Relaxed structures from a DFT study of an O vacancy near the interface of amorphous SiO2 on amorphous InGaZnO4

They can include metastable forms and reference structures, such as a clean host or a free molecule. Learned potentials proposed many of the starting structures, and made any amorphous part.

A periodic cell (Ga20In20O149Si35Zn20, charge +1, net moment 1 μB), relaxed in HSE06:
244
Lattice="11 0 0 0 11 0 0 0 26.3236" pbc="T T T"
Si 9.353 10.071 0.094
O 7.664 9.963 0.193
O 9.818 0.534 0.422
O 6.777 1.897 0.426
Zn 8.906 2.136 0.525
O 1.578 7.501 0.515
O 4.705 3.742 0.577
Zn 0.461 5.816 0.604
Ga 6.312 0.156 0.713
O 2.208 2.517 0.738
O 2.198 10.468 0.815
In 5.411 5.793 0.894
O 9.548 6.045 0.999
O 6.655 7.456 1.103
O 10.027 9.029 1.167
In 8.619 7.603 1.85
Ga 0.932 8.707 1.916
Zn 3.017 3.883 1.987
O 9.107 3.207 2.127
In 1.913 1.006 2.187
O 1.073 4.736 2.21
O 6.039 10.803 2.475
O 4.325 5.412 2.668
Zn 4.598 9.405 2.704
O 2.715 8.469 2.846
Ga 10.72 3.596 2.856
O 10.989 7.474 3.094
O 0.744 10.255 3.114
O 6.025 2.844 3.224
O 0.481 2.007 3.348
Zn 7.873 2.436 3.326
O 3.503 10.946 3.369
O 3.157 2.541 3.454
O 8.17 8.562 3.634
Zn 3.669 6.998 3.74
Ga 5.545 4.513 3.799
Zn 7.406 10.309 3.829
O 7.006 5.614 3.907
Zn 0.797 5.894 3.918
In 5.018 1.226 4.016
O 8.546 0.856 4.217
O 5.139 8.24 4.245
Ga 2.228 9.853 4.157
O 10.354 4.492 4.492
In 10.62 0.616 4.657
Zn 6.852 7.417 4.807
In 9.958 8.162 4.759
O 2.42 6.148 4.959
Ga 2.522 2.19 5.158
In 8.413 4.914 5.31
O 6.179 10.936 5.264
O 1.71 0.551 5.417
O 4.753 4.59 5.468
O 7.249 3.197 5.704
O 2.632 9.028 5.711
O 10.515 9.838 5.719
O 8.606 6.928 5.79
O 4.218 1.876 5.926
Zn 5.062 9.374 5.941
O 0.212 7.012 6.092
O 1.809 3.556 6.218
In 7.865 1.234 6.35
O 10.041 1.817 6.339
Ga 3.114 4.936 6.271
Zn 10.813 3.609 6.351
Ga 1.927 7.518 6.494
Ga 5.604 3.501 6.748
O 6.216 7.979 6.878
O 9.383 4.771 7.252
In 1.966 10.466 7.262
O 3.196 6.43 7.401
Ga 9.993 6.595 7.453
O 8.106 10.493 7.483
Zn 9.974 9.816 7.584
O 4.248 10.134 7.583
Ga 4.456 0.959 7.667
O 6.068 1.838 7.652
O 6.383 4.901 7.847
O 3.878 3.878 7.881
Zn 5.236 6.634 7.917
Ga 7.494 8.795 7.926
O 2.698 1.232 8.22
O 9.202 8.083 8.231
O 1.627 8.573 8.168
Zn 10.281 1.614 8.376
O 8.41 2.247 8.497
Ga 2.319 2.992 8.474
O 0.272 10.934 8.457
Ga 7.882 4.047 8.613
O 0.488 3.22 8.718
O 0.43 6.091 8.681
Ga 6.763 1.502 9.427
In 2.284 6.955 9.39
O 4.447 7.58 9.509
Ga 10.768 4.679 9.623
O 6.849 9.049 9.647
O 4.981 0.708 9.714
In 4.762 9.606 9.75
Zn 4.765 4.085 9.771
O 8.928 5.016 9.802
Zn 0.888 9.633 10.002
O 6.549 3.287 10.061
O 3.054 3.038 10.26
O 3.462 5.562 10.558
O 2.823 10.101 10.716
O 7.533 0.669 10.879
In 3.108 1.106 10.947
O 10.261 10.316 10.866
In 8.318 9.66 10.964
O 1.4 7.965 11.085
Ga 8.117 5.852 11.239
O 0.435 4.968 11.319
O 6.295 5.908 11.31
Ga 4.716 6.8 11.307
O 9.717 2.431 11.369
Zn 2.29 4.309 11.539
O 9.03 7.352 11.7
Ga 10.556 0.872 11.85
O 1.26 1.53 11.934
In 7.718 2.492 11.922
O 4.738 8.58 12.006
In 0.153 6.928 12.401
O 8.12 4.499 12.525
Zn 10.261 3.918 12.581
In 2.686 8.918 12.717
O 5.797 2.77 12.853
O 7.563 9.503 12.903
O 3.627 1.323 12.993
O 4.391 5.908 13.104
In 6.146 4.793 13.307
O 9.93 0.039 13.442
O 2.418 4.214 13.48
O 2.083 6.923 13.497
Ga 5.757 9.197 13.512
Zn 8.539 7.927 13.612
O 5.909 0.2 13.664
Si 5.061 1.573 13.698
O 10.316 5.559 13.731
O 10.416 8.41 13.744
O 1.39 10.159 13.709
In 1.807 2.097 13.901
Zn 7.915 0.144 13.963
O 10.779 2.722 14.049
Si 3.015 5.673 13.974
O 8.209 2.043 14.086
Si 10.875 9.898 14.159
O 6.648 7.723 14.4
O 4.11 9.194 14.475
Si 9.468 2.559 14.989
O 4.735 2.138 15.168
O 6.399 5.208 15.245
Si 9.799 5.468 15.249
O 8.649 6.627 15.446
O 3.375 5.647 15.549
O 9.136 4.034 15.573
Si 6.994 6.637 15.582
O 10.473 10.058 15.737
O 1.814 1.8 15.856
Si 4.069 9.595 16.058
O 9.747 1.56 16.226
O 0.051 5.727 16.211
O 5.429 10.45 16.3
O 2.72 10.369 16.436
O 7.955 10.723 16.377
Si 9.56 0.018 16.647
Si 4.854 2.291 16.778
Si 2.357 0.855 17.006
O 6.595 7.169 17.039
O 4.225 8.345 17.038
O 4.542 3.814 17.111
Si 3.582 5.098 17.067
Si 6.575 0.114 17.205
O 6.322 1.719 17.208
O 3.77 1.414 17.585
O 2.092 4.82 17.643
Si 0.623 5.506 17.687
Si 5.242 7.433 17.89
O 4.371 6.095 18.069
O 1.322 0.779 18.236
O 9.901 10.775 18.191
O 0.727 6.993 18.317
O 10.604 4.591 18.544
O 6.592 10.555 18.711
Si 10.947 0.671 19.058
O 10.184 2.076 19.267
O 5.784 8.114 19.261
O 2.725 8.161 19.639
Si 10.405 3.578 19.782
Si 1.318 7.372 19.757
Si 5.953 9.622 19.87
O 4.443 10.028 20.303
O 3.217 3.855 20.401
O 1.579 6.002 20.55
O 0.244 10.985 20.474
O 0.309 8.342 20.565
O 0.723 3.537 20.695
Si 4.814 3.897 20.65
O 9.16 4.072 20.709
O 5.157 5.475 20.881
Si 3.425 8.922 20.889
Si 1.916 4.523 21.069
O 6.812 9.756 21.22
Si 0.681 9.716 21.354
O 2.265 9.701 21.693
O 4.137 7.798 21.828
O 5.1 3.06 22.018
Si 5.039 6.489 22.122
Si 8.9 3.957 22.298
O 6.546 6.955 22.412
O 7.653 2.994 22.593
O 2.068 4.681 22.664
Si 6.839 10.358 22.744
O 6.151 0.821 22.825
O 8.968 8.026 22.834
O 10.919 9.78 22.754
Si 6.201 2.414 22.999
O 10.259 3.457 23.006
O 8.591 5.403 23.018
O 8.419 10.597 23.053
Si 7.915 6.878 23.214
O 4.437 5.647 23.397
Si 9.5 9.458 23.402
O 6.186 9.369 23.818
Si 2.985 5.09 23.907
O 5.832 2.836 24.525
Si 10.636 3.473 24.58
O 2.37 6.374 24.703
O 0.798 2.388 24.842
O 3.023 3.743 24.826
O 7.633 6.925 24.82
O 9.717 9.407 24.991
O 3.042 0.954 25.12
O 2.858 9.107 25.072
O 10.938 4.958 25.19
O 9.19 3.194 25.3
Si 2.307 2.399 25.441
In 8.739 5.274 25.631
In 6.218 8.451 25.606
Si 2.769 7.595 25.695
Si 3.205 10.5 25.875
Si 6.001 3.205 26.088
O 4.32 7.285 26.174
O 6.91 4.556 26.291
O 4.812 10.309 26.318

A periodic cell (Ga20In20O149Si35Zn20), relaxed in HSE06:
244
Lattice="11 0 0 0 11 0 0 0 26.3236" pbc="T T T"
O 4.733 10.282 0.041
Si 9.299 10.05 0.071
O 7.607 9.938 0.163
O 6.68 1.872 0.294
O 9.724 0.533 0.351
Zn 8.82 2.14 0.545
O 4.64 3.752 0.497
O 1.573 7.445 0.499
Zn 0.439 5.776 0.568
Ga 6.26 0.144 0.686
O 2.183 2.463 0.703
O 2.097 10.399 0.8
In 5.419 5.758 0.912
O 9.532 6.035 0.955
O 6.674 7.412 1.119
O 10.001 9.044 1.16
In 8.646 7.583 1.87
Ga 0.951 8.717 1.883
Zn 3.004 3.849 1.952
O 9.048 3.199 2.146
In 1.9 0.982 2.185
O 1.052 4.709 2.173
O 6.059 10.793 2.459
O 4.326 5.379 2.663
Zn 4.63 9.381 2.718
Ga 10.683 3.591 2.84
O 2.725 8.45 2.831
O 10.977 7.474 3.067
O 0.751 10.238 3.119
O 5.998 2.829 3.183
O 0.429 1.986 3.283
O 3.511 10.923 3.325
O 3.123 2.517 3.424
Zn 7.86 2.481 3.443
O 8.178 8.557 3.637
Zn 3.673 6.976 3.737
Ga 5.555 4.497 3.802
Zn 7.415 10.305 3.843
O 7.017 5.604 3.915
Zn 0.816 5.893 3.874
In 5.03 1.194 4.001
Ga 2.245 9.835 4.148
O 8.554 0.846 4.246
O 5.145 8.206 4.258
O 10.357 4.518 4.473
In 10.642 0.62 4.65
Zn 6.851 7.402 4.831
In 9.968 8.169 4.758
O 2.419 6.143 4.935
Ga 2.561 2.208 5.164
O 6.156 10.881 5.252
O 1.742 0.563 5.382
In 8.421 4.95 5.362
O 4.761 4.584 5.461
O 7.295 3.185 5.6
O 2.642 9.019 5.711
O 10.557 9.841 5.713
O 8.595 6.964 5.805
O 4.258 1.883 5.888
Zn 5.059 9.315 5.975
O 0.194 7.03 6.106
O 1.865 3.571 6.231
O 10.113 1.875 6.301
Zn 10.877 3.667 6.316
Ga 3.146 4.984 6.292
In 7.935 1.276 6.358
Ga 1.898 7.537 6.522
Ga 5.653 3.546 6.75
O 6.231 7.965 6.973
In 1.999 10.5 7.243
O 9.455 4.803 7.275
O 8.185 10.533 7.44
O 2.998 6.389 7.456
Ga 10.018 6.641 7.506
Ga 4.5 0.993 7.63
O 6.127 1.855 7.609
Zn 10.047 9.836 7.591
O 4.255 10.17 7.567
O 6.583 4.929 7.699
O 3.986 3.898 7.903
Ga 7.527 8.877 7.888
O 2.741 1.277 8.152
O 9.214 8.139 8.249
O 1.602 8.641 8.188
Zn 10.365 1.673 8.332
O 8.485 2.249 8.445
Zn 5.707 6.66 8.416
O 0.317 10.996 8.44
Ga 2.398 3.024 8.483
Ga 7.971 4.05 8.6
O 0.567 3.272 8.747
O 0.366 6.184 8.79
Ga 6.798 1.514 9.41
In 2.296 6.991 9.413
O 4.353 7.676 9.532
O 6.847 9.165 9.592
O 5.022 0.746 9.69
Ga 10.791 4.699 9.665
In 4.743 9.658 9.707
Zn 4.829 4.114 9.825
O 6.624 3.332 9.938
O 8.955 4.909 9.925
Zn 0.943 9.674 9.999
O 3.127 3.027 10.268
O 6.303 6.18 10.446
O 3.51 5.58 10.575
O 7.671 0.759 10.839
O 2.869 10.159 10.787
O 10.318 10.38 10.849
In 8.355 9.728 10.883
In 3.199 1.149 11.073
O 1.405 8.021 11.114
Ga 7.946 5.866 11.213
O 0.55 4.992 11.326
Ga 4.784 6.767 11.34
O 9.796 2.527 11.451
Zn 2.384 4.306 11.532
O 8.999 7.292 11.67
In 7.761 2.691 11.813
Ga 10.62 0.919 11.858
O 1.319 1.595 12.041
O 4.734 8.5 12.133
O 5.75 2.522 12.386
In 0.14 6.928 12.353
Zn 10.602 3.85 12.631
O 7.619 4.664 12.573
In 2.699 8.944 12.79
O 7.567 9.508 12.785
O 3.649 1.182 13.142
O 4.583 5.731 13.087
O 9.956 0.062 13.409
O 2.211 6.884 13.421
O 2.471 4.194 13.462
Zn 8.513 7.933 13.519
Si 5.168 1.584 13.603
O 10.257 5.512 13.649
Ga 5.764 9.242 13.565
O 5.973 0.171 13.709
Zn 7.943 0.23 13.692
O 10.403 8.399 13.702
In 6 4.272 13.909
Si 3.138 5.638 13.912
O 1.368 10.124 13.855
O 8.27 2.111 14.004
In 1.941 2.102 14.054
O 10.896 2.712 14.176
Si 10.815 9.886 14.182
O 6.705 7.843 14.452
O 4.129 9.341 14.598
O 5.199 2.599 14.831
Si 9.495 2.56 14.986
Si 9.774 5.459 15.189
O 8.691 6.66 15.424
O 9.089 4.038 15.526
O 6.368 5.375 15.528
O 3.442 5.62 15.498
Si 7.052 6.781 15.647
O 10.211 10.025 15.702
O 2.195 2.104 16.024
O 0.06 5.652 16.128
O 9.761 1.568 16.229
Si 4.109 9.858 16.151
O 5.338 10.889 16.374
O 2.762 10.61 16.608
O 7.838 10.955 16.645
Si 9.46 0.052 16.702
Si 3.603 5.176 17.048
O 6.721 7.428 17.083
Si 2.482 1.102 17.223
O 4.441 3.828 17.236
O 4.369 8.637 17.158
Si 6.459 0.36 17.422
Si 0.565 5.482 17.637
O 2.105 5.005 17.657
O 6.272 1.931 17.812
O 4.432 6.243 17.935
Si 5.325 7.573 17.889
O 1.224 1.032 18.23
O 3.723 1.536 18.193
O 9.96 10.74 18.195
Si 4.879 2.675 18.27
O 0.461 6.959 18.297
O 10.604 4.462 18.457
O 6.39 10.556 18.819
Si 10.923 0.694 19.081
O 10.027 2.015 19.36
O 5.791 8.064 19.366
O 2.52 8.082 19.573
Si 1.083 7.347 19.719
Si 10.338 3.538 19.755
Si 5.837 9.58 19.96
O 4.3 9.874 20.385
Si 4.713 3.725 20.453
O 3.119 4.002 20.466
O 0.102 8.356 20.51
O 0.34 10.981 20.46
O 1.302 5.994 20.56
O 0.657 3.475 20.668
O 9.121 4.117 20.677
O 5.33 5.225 20.736
Si 3.288 8.715 20.856
Si 1.756 4.549 21.091
Si 0.595 9.663 21.342
O 6.704 9.759 21.296
O 4.018 7.492 21.642
O 5.077 2.837 21.773
O 2.15 9.438 21.75
Si 5.016 6.256 21.949
Si 8.833 3.935 22.258
O 6.45 6.859 22.36
O 7.578 2.964 22.5
O 1.859 4.694 22.69
O 10.792 9.784 22.715
O 8.853 7.999 22.812
Si 6.735 10.324 22.822
O 6.07 0.788 22.95
Si 6.123 2.388 22.916
O 10.171 3.405 22.985
O 8.527 5.368 23.005
O 8.313 10.561 23.135
O 4.362 5.413 23.199
Si 7.814 6.83 23.179
Si 9.405 9.416 23.405
Si 2.924 4.993 23.848
O 6.067 9.3 23.847
O 5.744 2.938 24.403
Si 10.569 3.433 24.557
O 2.96 3.627 24.734
O 2.44 6.289 24.706
O 0.716 2.331 24.829
O 7.543 6.877 24.785
O 9.668 9.333 24.987
O 2.953 0.868 25.097
O 2.836 9.038 25.067
O 10.901 4.92 25.151
O 9.131 3.179 25.297
Si 2.233 2.322 25.407
In 8.697 5.261 25.604
In 6.191 8.403 25.637
Si 2.777 7.528 25.695
Si 3.139 10.433 25.88
Si 5.926 3.207 25.992
O 4.325 7.252 26.195
O 6.872 4.523 26.26

A periodic cell (Ga40In40O299Si70Zn40, charge +2), relaxed in HSE06:
489
Lattice="11 11 0 -11 11 0 0 0 26.3236" pbc="T T T"
O 4.787 10.338 0.014
O -4.098 15.553 0.019
Si -1.655 10.048 0.068
Si 9.33 10.1 0.09
O -3.343 9.961 0.175
O 7.642 9.991 0.218
O -1.188 11.521 0.335
O 9.784 11.572 0.38
O -4.255 12.891 0.392
O 6.747 12.918 0.408
O 1.605 7.457 0.472
Zn -2.087 13.12 0.506
O -6.34 14.769 0.519
O 1.585 18.514 0.533
Zn -2.138 2.167 0.592
Zn 0.453 5.784 0.61
O 4.666 14.765 0.573
Zn 0.486 16.827 0.624
O 2.186 2.523 0.704
Ga -4.693 11.147 0.722
Ga 6.286 11.191 0.726
O 2.182 13.517 0.723
O -8.788 10.49 0.817
O 2.158 10.461 0.799
In -5.591 5.802 0.926
In 5.435 5.803 0.955
O -1.447 6.052 0.961
O -4.311 7.441 1.108
O 6.704 7.447 1.122
O -1.419 17.04 1.076
O -0.968 20.061 1.146
O -0.97 9.03 1.155
In -2.35 7.59 1.887
Ga 0.933 8.709 1.907
In -2.328 18.627 1.891
Ga 0.947 19.719 1.942
Zn 2.989 3.888 1.988
Zn 3.013 14.882 1.993
O -1.912 14.214 2.091
O -1.937 3.217 2.19
O 1.059 4.73 2.213
In -9.069 12.016 2.202
In 1.893 12.01 2.185
O 1.072 15.737 2.211
O -4.945 10.783 2.483
O 6.03 10.812 2.477
O 4.314 5.391 2.675
Zn 4.595 9.413 2.709
O 4.326 16.426 2.683
O 2.692 8.464 2.827
Zn -6.383 9.394 2.769
Ga -0.298 14.606 2.843
Ga -0.307 3.603 2.884
O -8.274 8.475 2.865
O -0.039 7.467 3.072
O 0.731 10.25 3.109
O -10.237 10.27 3.112
O -0.029 18.501 3.109
O -4.984 13.828 3.213
O 5.988 13.859 3.186
O 0.474 2.013 3.335
O 3.492 10.947 3.34
O 0.42 12.992 3.294
Zn -3.127 13.439 3.314
O -7.48 10.941 3.389
O -7.847 13.531 3.433
O 3.11 13.535 3.448
Zn 7.849 13.507 3.478
O 8.169 8.582 3.645
Zn 3.653 6.999 3.732
O -2.824 8.558 3.657
Zn 7.401 10.324 3.832
Ga -5.456 15.493 3.814
Ga 5.548 15.523 3.812
Zn 3.662 17.999 3.782
Zn 0.782 5.902 3.937
Zn -3.585 10.304 3.867
O -3.997 16.597 3.877
Zn 0.786 16.903 3.922
O -3.991 5.627 3.954
In -5.961 12.205 4.044
In 5.012 12.231 4.003
O 5.13 8.223 4.211
Ga -8.767 9.861 4.184
Ga 2.218 9.869 4.151
O 8.553 11.845 4.23
O -2.461 11.872 4.226
O -5.856 8.228 4.306
O -0.661 4.528 4.501
O -0.654 15.49 4.486
In -0.372 0.616 4.65
In -0.381 11.637 4.666
Zn 6.834 7.409 4.785
In -1.029 8.177 4.768
In -1.067 19.168 4.799
Zn -4.146 7.41 4.882
O 2.418 6.157 4.954
O 2.406 17.135 4.95
O 6.153 10.918 5.245
Ga -8.467 13.196 5.153
Ga 2.54 13.205 5.182
O -4.817 10.912 5.294
In -2.589 15.923 5.312
In -2.607 4.941 5.4
O -9.271 11.552 5.407
O 1.711 11.563 5.397
O -6.246 15.605 5.475
O 4.742 15.569 5.467
O 7.288 14.159 5.589
O -8.411 9.004 5.731
O 2.662 9.04 5.693
O -0.449 9.85 5.717
O -3.767 14.213 5.702
O -0.466 20.844 5.731
O -2.368 6.957 5.83
O -2.451 17.935 5.78
Zn 5.04 9.375 5.921
O -6.769 12.896 5.924
O 4.233 12.87 5.905
Zn -5.928 9.317 6.015
O 0.234 7.034 6.094
O 0.157 17.99 6.105
O 1.816 3.572 6.179
O -0.92 1.845 6.306
Zn -0.162 3.636 6.326
Ga 3.11 4.946 6.271
O -0.945 12.847 6.342
O 1.839 14.557 6.265
Ga 3.132 15.97 6.301
In 7.901 12.233 6.351
In -3.12 12.271 6.367
Zn -0.164 14.637 6.377
Ga 1.948 7.543 6.497
Ga 1.859 18.512 6.531
Ga 5.632 14.521 6.749
Ga -5.407 14.508 6.76
O 6.184 7.98 6.862
O -4.741 7.958 6.983
O -1.544 4.792 7.288
In -9.039 10.468 7.265
In 1.989 10.488 7.257
O -1.636 15.778 7.259
O 3.195 6.437 7.403
Ga -0.974 6.634 7.472
O -2.83 10.53 7.464
O 8.108 10.483 7.458
O 2.979 17.375 7.455
Ga -1.021 17.592 7.51
Zn -0.971 9.835 7.589
O -6.769 10.147 7.58
O 4.248 10.145 7.574
O 6.111 12.836 7.599
Zn -1.02 20.822 7.602
O -4.409 4.911 7.664
Ga -6.54 11.964 7.672
Ga 4.485 11.972 7.655
O -4.93 12.848 7.665
O 3.87 3.888 7.881
Zn 5.222 6.647 7.923
Ga 7.47 8.798 7.895
Ga -3.455 8.86 7.928
O 3.973 14.882 7.908
O -4.636 15.899 7.88
O 1.645 8.592 8.156
O -8.297 12.243 8.216
O 2.72 12.259 8.163
O -1.828 19.095 8.228
O 1.559 19.607 8.2
Zn -0.673 1.641 8.337
O -1.758 8.124 8.257
Zn -5.295 6.622 8.399
O -10.727 10.964 8.446
Zn -0.698 12.635 8.385
O 8.461 13.229 8.443
Ga 2.34 2.998 8.513
O 0.304 10.962 8.469
O -2.583 13.248 8.502
Ga 2.362 14.012 8.455
Ga -3.051 4.032 8.61
Ga -3.121 15.045 8.627
O 0.521 3.241 8.739
O 0.43 6.126 8.716
O 0.515 14.244 8.717
O 0.358 17.136 8.759
In 2.285 6.978 9.404
Ga -4.241 12.506 9.45
Ga 6.792 12.485 9.388
In 2.286 17.955 9.403
O -6.653 7.627 9.503
O 4.441 7.597 9.518
Ga -0.227 4.694 9.636
O -4.144 9.127 9.629
O 6.828 9.061 9.616
In -6.248 9.604 9.746
In 4.745 9.626 9.723
O -6.018 11.707 9.718
O 5.01 11.721 9.676
Ga -0.232 15.671 9.652
Zn -6.203 15.112 9.761
Zn 4.785 15.068 9.845
O -2.077 15.984 9.832
O -2.056 4.925 9.91
O 6.599 14.306 9.922
Zn 0.911 9.674 10.02
Zn 0.886 20.611 9.987
O -4.441 14.29 10.08
O -7.9 14.034 10.279
O 3.066 14.014 10.253
O -4.717 6.127 10.425
O 3.489 5.569 10.545
O 3.461 16.55 10.595
O 2.833 10.126 10.709
O -8.156 10.104 10.761
O 10.27 10.327 10.838
O 7.637 11.705 10.821
In 8.319 9.676 10.901
O -0.723 10.337 10.886
O -3.46 11.689 10.903
In -2.673 9.677 10.971
In -7.882 12.106 10.967
In 3.146 12.119 11.023
O 1.394 7.986 11.095
O 1.39 18.977 11.097
Ga -3.081 5.844 11.213
O 0.513 4.989 11.309
Ga -6.229 6.718 11.32
Ga 4.718 6.812 11.318
O 0.454 15.944 11.34
Ga -2.875 16.832 11.271
O -4.702 16.922 11.342
O -1.271 2.503 11.402
O -1.256 13.429 11.414
Zn 2.295 15.271 11.534
Zn 2.361 4.315 11.551
O -2.063 7.303 11.679
O -1.935 18.317 11.7
Ga -0.465 0.888 11.809
In 7.704 13.637 11.802
O 1.246 1.549 11.93
Ga -0.403 11.876 11.899
In -3.262 13.505 11.947
O -6.233 8.49 12.045
O 4.705 8.566 12.045
O 1.291 12.557 12.009
O 5.695 13.499 12.346
In 0.102 6.922 12.355
In 0.18 17.903 12.399
Zn -0.521 3.87 12.573
O -3.391 4.621 12.559
Zn -0.666 14.878 12.621
O -2.894 15.496 12.568
In -8.301 8.909 12.702
In 2.676 8.906 12.765
O 7.564 9.473 12.825
O -3.45 9.508 12.894
O -5.195 13.764 12.886
O -7.371 12.316 13.016
O 4.356 5.885 13.116
O 3.6 12.136 13.092
O 4.598 16.715 13.08
In -4.871 15.795 13.325
O 9.926 11.048 13.404
O 2.231 17.867 13.394
O 2.386 4.188 13.491
O 2.034 6.894 13.5
Ga -5.247 9.183 13.532
Ga 5.749 9.202 13.527
O -1.072 11.022 13.461
Si 5.113 12.541 13.547
O 2.486 15.179 13.462
O -0.803 5.51 13.642
Zn -2.509 7.884 13.565
Zn -2.451 18.941 13.575
O -0.627 8.379 13.71
O -9.611 10.167 13.713
O 5.923 11.131 13.661
O -5.094 11.198 13.702
Si -5.938 12.572 13.728
O -0.666 16.536 13.728
O -0.562 19.402 13.732
O 1.364 10.109 13.768
Zn 7.903 11.193 13.774
In 1.805 2.03 13.918
Zn -3.087 11.143 13.945
In 5.982 15.221 13.898
Si 3.152 16.623 13.902
Si 2.975 5.653 13.98
In 1.898 13.106 14.002
O 8.19 13.096 14
O -0.204 2.71 14.087
O -2.756 13.034 14.104
O -0.158 13.691 14.113
Si -0.136 20.904 14.137
Si -0.161 9.853 14.171
O -4.346 7.748 14.428
O 6.669 7.767 14.427
O -6.904 9.207 14.49
O 4.092 9.195 14.527
O 5.142 13.542 14.784
Si -1.565 2.556 14.956
Si -1.497 13.536 15.015
Si -1.247 5.446 15.191
O -6.279 13.152 15.193
Si -1.2 16.457 15.241
O -4.635 16.244 15.26
O -2.331 6.646 15.448
O -2.353 17.61 15.437
O -1.932 4.029 15.531
O -4.623 5.293 15.536
O 3.451 16.636 15.492
O 3.321 5.63 15.562
Si -3.981 6.719 15.643
O -1.838 15.016 15.59
Si -4.003 17.66 15.589
O -0.597 9.986 15.744
O -0.586 21.067 15.701
O -9.193 12.804 15.882
O 2.078 12.973 15.978
O 0.054 5.642 16.12
Si -6.953 9.597 16.074
Si 4.075 9.683 16.084
O -1.299 1.565 16.2
O -1.222 12.519 16.24
O 0.057 16.752 16.184
O -5.607 10.47 16.328
O 5.394 10.591 16.28
O -3.075 10.735 16.422
O 7.908 10.769 16.421
O -8.305 10.368 16.463
O 2.762 10.49 16.52
Si 9.512 11.023 16.629
Si -1.463 10.982 16.661
Si -6.171 13.3 16.804
Si -8.657 11.855 17.031
Si 3.617 16.106 17.019
Si 3.545 5.104 17.079
O 6.599 7.181 17.059
O -4.326 7.388 17.067
O -6.797 8.348 17.06
O 4.272 8.454 17.097
Si 2.469 11.974 17.145
O 4.391 14.714 17.061
Si -4.457 11.124 17.233
Si 6.536 11.182 17.226
O -4.704 12.733 17.246
O -6.497 14.82 17.158
O 6.318 12.769 17.417
Si 0.559 5.47 17.628
O -7.249 12.418 17.614
O 2.12 15.969 17.639
O 2.054 4.84 17.688
Si 0.618 16.556 17.663
Si -5.724 7.463 17.88
Si 5.239 7.451 17.89
Si 4.96 13.511 17.943
O 4.327 6.138 18.047
O 3.786 12.402 18.006
O 4.502 17.062 17.992
O 9.91 10.748 18.16
O -1.1 10.754 18.204
O 1.281 11.856 18.24
O 0.59 6.965 18.263
O -9.691 11.802 18.266
O 0.616 18.037 18.314
O -0.484 4.559 18.474
O -0.383 15.6 18.506
O 6.547 10.494 18.697
O -4.464 10.562 18.742
Si -0.084 0.657 19.047
Si -0.094 11.719 19.039
O -0.9 2.042 19.232
O -0.897 13.106 19.215
O -5.263 8.107 19.303
O 5.746 8.057 19.325
O 5.354 14.082 19.415
O 2.6 8.13 19.577
O 2.639 19.147 19.624
Si -0.705 3.551 19.712
Si 1.151 7.41 19.689
Si -0.639 14.597 19.735
Si 1.212 18.393 19.752
Si -5.102 9.62 19.889
Si 5.889 9.605 19.855
O 4.353 10.019 20.202
O -6.619 10.007 20.325
O 0.177 8.445 20.446
O -10.784 11.011 20.484
O 0.179 11.086 20.492
O 3.113 14.929 20.457
O 0.64 3.524 20.605
O 1.35 6.078 20.584
O 1.43 17.027 20.568
O 0.216 19.378 20.555
O -1.907 4.049 20.688
O 3.114 4.043 20.72
O 0.646 14.536 20.695
Si 4.699 14.837 20.664
O -1.89 15.089 20.661
O 5.329 5.488 20.809
Si 3.307 8.951 20.774
O 5.201 16.37 20.845
Si -7.633 8.877 20.874
Si 1.647 4.614 21.133
Si 1.795 15.562 21.105
O -4.24 9.769 21.237
O 6.67 9.731 21.254
Si 0.584 9.77 21.303
Si 0.632 20.727 21.356
Si -6.512 15.269 21.458
O 2.176 9.708 21.618
O 4.041 7.82 21.737
O -8.786 9.65 21.705
O -6.91 7.714 21.757
Si 5.042 6.619 21.944
O -5.81 13.964 21.955
O 4.997 14.021 22.024
Si -5.985 6.421 22.055
Si -2.171 3.925 22.279
Si -2.121 14.978 22.251
O -4.493 6.92 22.371
O 6.392 6.987 22.641
O -3.304 13.935 22.58
O 7.561 13.99 22.564
O 1.642 4.747 22.745
O -0.131 9.759 22.727
O 1.944 15.727 22.699
O -2.073 7.996 22.801
Si -4.195 10.316 22.772
Si 6.773 10.365 22.763
O -2.125 19.05 22.817
O -0.137 20.79 22.755
O 4.162 5.319 22.855
O -4.866 11.789 22.918
O 6.07 11.815 22.855
O -2.533 16.42 22.895
O -0.829 3.398 23.003
O -2.439 5.38 22.995
O 8.363 10.618 23
Si -4.732 13.369 23.035
Si 6.115 13.413 23.001
O -0.761 14.551 22.993
O -2.617 10.562 23.078
Si -3.13 6.85 23.183
O 4.384 16.6 23.328
Si -3.116 17.878 23.26
Si -1.536 9.415 23.395
Si 9.434 9.482 23.385
O -4.852 9.307 23.816
Si 2.745 5.036 23.856
O 6.176 9.378 23.871
Si 2.943 16.087 23.899
O -5.156 13.922 24.497
O 5.779 13.858 24.524
Si -0.399 3.455 24.57
O 2.552 6.426 24.602
Si -0.389 14.511 24.568
O 2.958 3.695 24.716
O 2.383 17.369 24.735
O 0.751 2.345 24.809
O -3.402 6.904 24.789
O 0.762 13.413 24.82
O 2.996 14.731 24.799
O -3.315 17.899 24.868
O -1.303 9.336 24.979
O -1.366 20.425 24.974
O -8.144 9.104 25.078
O 2.881 9.111 25.067
O -7.978 11.941 25.088
O 3.001 11.953 25.104
O -0.006 4.931 25.156
O -0.091 15.984 25.211
O -1.823 3.224 25.343
O -1.836 14.211 25.283
Si 2.252 2.354 25.419
Si 2.271 13.401 25.429
In -2.292 5.283 25.624
In -4.782 8.436 25.626
Si 2.822 7.611 25.703
In 6.259 8.472 25.663
In -2.255 16.264 25.744
Si 2.778 18.599 25.715
Si -7.791 10.498 25.873
Si 3.188 10.513 25.878
Si -5.019 14.218 26.093
Si 5.96 14.224 26.087
O -6.671 7.296 26.195
O 4.363 7.293 26.19
O -4.12 4.566 26.288
O -6.184 10.324 26.295
